Relaxed structures: K2PbSb2

In K2PbSb2, a fraction x of the Sb atoms was replaced by Bi. Every composition used one cell of 10 atoms with 4 of these sites, and the atoms and the lattice relaxed.

K2PbSb2 (Ibam), relaxed in vdW-DF2 (VASP):
{"group": "Ibam", "cell": {"a": 7.776, "b": 14.685, "c": 7.903}, "sites": [["K", "8j", 0.1696, 0.3637, 0.5], ["Pb", "4a", 0, 0, 0.25], ["Sb", "8j", 0.2027, 0.1193, 0.5]]}

K2PbSb2 (Ibam), relaxed in rev-vdW-DF2 (CP2K):
{"group": "Ibam", "cell": {"a": 7.631, "b": 14.403, "c": 7.701}, "sites": [["K", "8j", 0.1672, 0.365, 0.5], ["Pb", "4a", 0, 0, 0.25], ["Sb", "8j", 0.1981, 0.1201, 0.5]]}

K4Pb2BiSb3 (Cm), relaxed in PBEsol (our DFT code):
{"group": "Cm", "cell": {"a": 16.115, "b": 7.616, "c": 7.497, "beta": 116.75}, "sites": [["Bi", "2a", 0.3773, 0, 0.0803], ["K", "2a", 0.1302, 0, 0.7897], ["K", "2a", 0.1389, 0.5, 0.4649], ["K", "2a", 0.3631, 0.5, 0.1944], ["K", "2a", 0.3649, 0, 0.548], ["Pb", "4b", 0.0008, 0.2497, 0.0017], ["Sb", "2a", 0.1184, 0.5, 0.9247], ["Sb", "2a", 0.1206, 0, 0.302], ["Sb", "2a", 0.3848, 0.5, 0.6927]]}

K4Pb2BiSb3 (Cm), relaxed in vdW-DF2 (VASP):
{"group": "Cm", "cell": {"a": 16.589, "b": 7.939, "c": 7.779, "beta": 117.0}, "sites": [["Bi", "2a", 0.3755, 0, 0.0883], ["K", "2a", 0.1307, 0, 0.79], ["K", "2a", 0.1392, 0.5, 0.465], ["K", "2a", 0.3628, 0.5, 0.1941], ["K", "2a", 0.3647, 0, 0.5484], ["Pb", "4b", 0.0008, 0.2496, 0.0016], ["Sb", "2a", 0.1202, 0.5, 0.9164], ["Sb", "2a", 0.1218, 0, 0.3138], ["Sb", "2a", 0.3835, 0.5, 0.6808]]}

K4Pb2BiSb3 (Cm), relaxed in HSE06 (our DFT code):
{"group": "Cm", "cell": {"a": 16.343, "b": 7.743, "c": 7.635, "beta": 117.52}, "sites": [["Bi", "2a", 0.3823, 0, 0.0789], ["K", "2a", 0.1318, 0, 0.7926], ["K", "2a", 0.1399, 0.5, 0.4696], ["K", "2a", 0.3628, 0.5, 0.1946], ["K", "2a", 0.363, 0, 0.5411], ["Pb", "4b", 0.001, 0.2495, 0.0011], ["Sb", "2a", 0.1142, 0.5, 0.9238], ["Sb", "2a", 0.1154, 0, 0.2999], ["Sb", "2a", 0.3886, 0.5, 0.6974]]}

K2PbBiSb (Ima2), relaxed in PBEsol (our DFT code):
{"group": "Ima2", "cell": {"a": 7.644, "b": 14.491, "c": 7.505}, "sites": [["Bi", "4b", 0.25, 0.1257, 0.4405], ["K", "4b", 0.25, 0.1285, 0.9211], ["K", "4b", 0.25, 0.6397, 0.0782], ["Pb", "4a", 0, 0, 0.2522], ["Sb", "4b", 0.25, 0.6161, 0.558]]}

K2PbBiSb (Ima2), relaxed in vdW-DF2 (VASP):
{"group": "Ima2", "cell": {"a": 7.974, "b": 14.91, "c": 7.776}, "sites": [["Bi", "4b", 0.25, 0.1268, 0.4518], ["K", "4b", 0.25, 0.1294, 0.9228], ["K", "4b", 0.25, 0.6406, 0.0768], ["Pb", "4a", 0, 0, 0.2519], ["Sb", "4b", 0.25, 0.6172, 0.5466]]}

K2PbBiSb (Ima2), relaxed in r2SCAN+SOC (our DFT code):
{"group": "Ima2", "cell": {"a": 7.746, "b": 14.673, "c": 7.566}, "sites": [["Bi", "4b", 0.25, 0.1251, 0.4461], ["K", "4b", 0.25, 0.1292, 0.9273], ["K", "4b", 0.25, 0.6427, 0.0701], ["Pb", "4a", 0, 0, 0.2546], ["Sb", "4b", 0.25, 0.6116, 0.5519]]}

K2PbBiSb (Ima2), relaxed in HISS (our DFT code):
{"group": "Ima2", "cell": {"a": 7.752, "b": 14.54, "c": 7.651}, "sites": [["Bi", "4b", 0.25, 0.1184, 0.439], ["K", "4b", 0.25, 0.1322, 0.9192], ["K", "4b", 0.25, 0.6403, 0.0811], ["Pb", "4a", 0, 0, 0.2501], ["Sb", "4b", 0.25, 0.6109, 0.5606]]}

K2PbBiSb (Ima2), relaxed in HSE06 (our DFT code):
{"group": "Ima2", "cell": {"a": 7.782, "b": 14.586, "c": 7.647}, "sites": [["Bi", "4b", 0.25, 0.12, 0.4392], ["K", "4b", 0.25, 0.1308, 0.92], ["K", "4b", 0.25, 0.6398, 0.0802], ["Pb", "4a", 0, 0, 0.2506], ["Sb", "4b", 0.25, 0.6121, 0.56]]}

K2PbBiSb (Ima2), relaxed in rev-vdW-DF2 (CP2K):
{"group": "Ima2", "cell": {"a": 7.759, "b": 14.619, "c": 7.643}, "sites": [["Bi", "4b", 0.25, 0.1287, 0.4453], ["K", "4b", 0.25, 0.1262, 0.919], ["K", "4b", 0.25, 0.639, 0.0806], ["Pb", "4a", 0, 0, 0.2526], ["Sb", "4b", 0.25, 0.6184, 0.5525]]}

K4Pb2Bi3Sb (Cm), relaxed in PBEsol (our DFT code):
{"group": "Cm", "cell": {"a": 16.175, "b": 7.674, "c": 7.539, "beta": 116.27}, "sites": [["Bi", "2a", 0.1265, 0, 0.9299], ["Bi", "2a", 0.377, 0, 0.6906], ["Bi", "2a", 0.3783, 0.5, 0.0816], ["K", "2a", 0.1308, 0, 0.4528], ["K", "2a", 0.1325, 0.5, 0.7922], ["K", "2a", 0.3621, 0.5, 0.548], ["K", "2a", 0.3715, 0, 0.2048], ["Pb", "4b", 0.0012, 0.2498, 0.0003], ["Sb", "2a", 0.1188, 0.5, 0.2996]]}

K4Pb2Bi3Sb (Cm), relaxed in vdW-DF2 (VASP):
{"group": "Cm", "cell": {"a": 16.617, "b": 8.0, "c": 7.826, "beta": 116.2}, "sites": [["Bi", "2a", 0.1278, 0, 0.9173], ["Bi", "2a", 0.3767, 0, 0.6797], ["Bi", "2a", 0.3767, 0.5, 0.0924], ["K", "2a", 0.1316, 0, 0.4502], ["K", "2a", 0.1338, 0.5, 0.7934], ["K", "2a", 0.3615, 0.5, 0.55], ["K", "2a", 0.37, 0, 0.2037], ["Pb", "4b", 0.0014, 0.2498, 0.0007], ["Sb", "2a", 0.119, 0.5, 0.3119]]}

K4Pb2Bi3Sb (Cm), relaxed in HSE06 (our DFT code):
{"group": "Cm", "cell": {"a": 16.502, "b": 7.822, "c": 7.67, "beta": 117.42}, "sites": [["Bi", "2a", 0.1207, 0, 0.9322], ["Bi", "2a", 0.3824, 0, 0.6924], ["Bi", "2a", 0.3838, 0.5, 0.0788], ["K", "2a", 0.1332, 0, 0.4615], ["K", "2a", 0.1335, 0.5, 0.7962], ["K", "2a", 0.3606, 0.5, 0.5397], ["K", "2a", 0.3698, 0, 0.1996], ["Pb", "4b", 0.0011, 0.2506, 0.0007], ["Sb", "2a", 0.1138, 0.5, 0.2983]]}

K2PbBi2 (Ibam), relaxed in PBEsol (our DFT code):
{"group": "Ibam", "cell": {"a": 7.558, "b": 14.592, "c": 7.701}, "sites": [["Bi", "8j", 0.191, 0.1237, 0.5], ["K", "8j", 0.1727, 0.3689, 0.5], ["Pb", "4a", 0, 0, 0.25]]}

K2PbBi2 (Ibam), relaxed in vdW-DF2 (VASP):
{"group": "Ibam", "cell": {"a": 7.839, "b": 15.018, "c": 8.041}, "sites": [["Bi", "8j", 0.2048, 0.1238, 0.5], ["K", "8j", 0.1758, 0.3671, 0.5], ["Pb", "4a", 0, 0, 0.25]]}

K2PbBi2 (Ibam), relaxed in HISS (our DFT code):
{"group": "Ibam", "cell": {"a": 7.692, "b": 14.677, "c": 7.838}, "sites": [["Bi", "8j", 0.1887, 0.1167, 0.5], ["K", "8j", 0.1711, 0.366, 0.5], ["Pb", "4a", 0, 0, 0.25]]}

K2PbBi2 (Ibam), relaxed in HSE06 (our DFT code):
{"group": "Ibam", "cell": {"a": 7.688, "b": 14.724, "c": 7.865}, "sites": [["Bi", "8j", 0.1887, 0.1183, 0.5], ["K", "8j", 0.1717, 0.3673, 0.5], ["Pb", "4a", 0, 0, 0.25]]}

K2PbBi2 (Ibam), relaxed in rev-vdW-DF2 (CP2K):
{"group": "Ibam", "cell": {"a": 7.712, "b": 14.728, "c": 7.814}, "sites": [["Bi", "8j", 0.1974, 0.1261, 0.5], ["K", "8j", 0.1714, 0.3706, 0.5], ["Pb", "4a", 0, 0, 0.25]]}
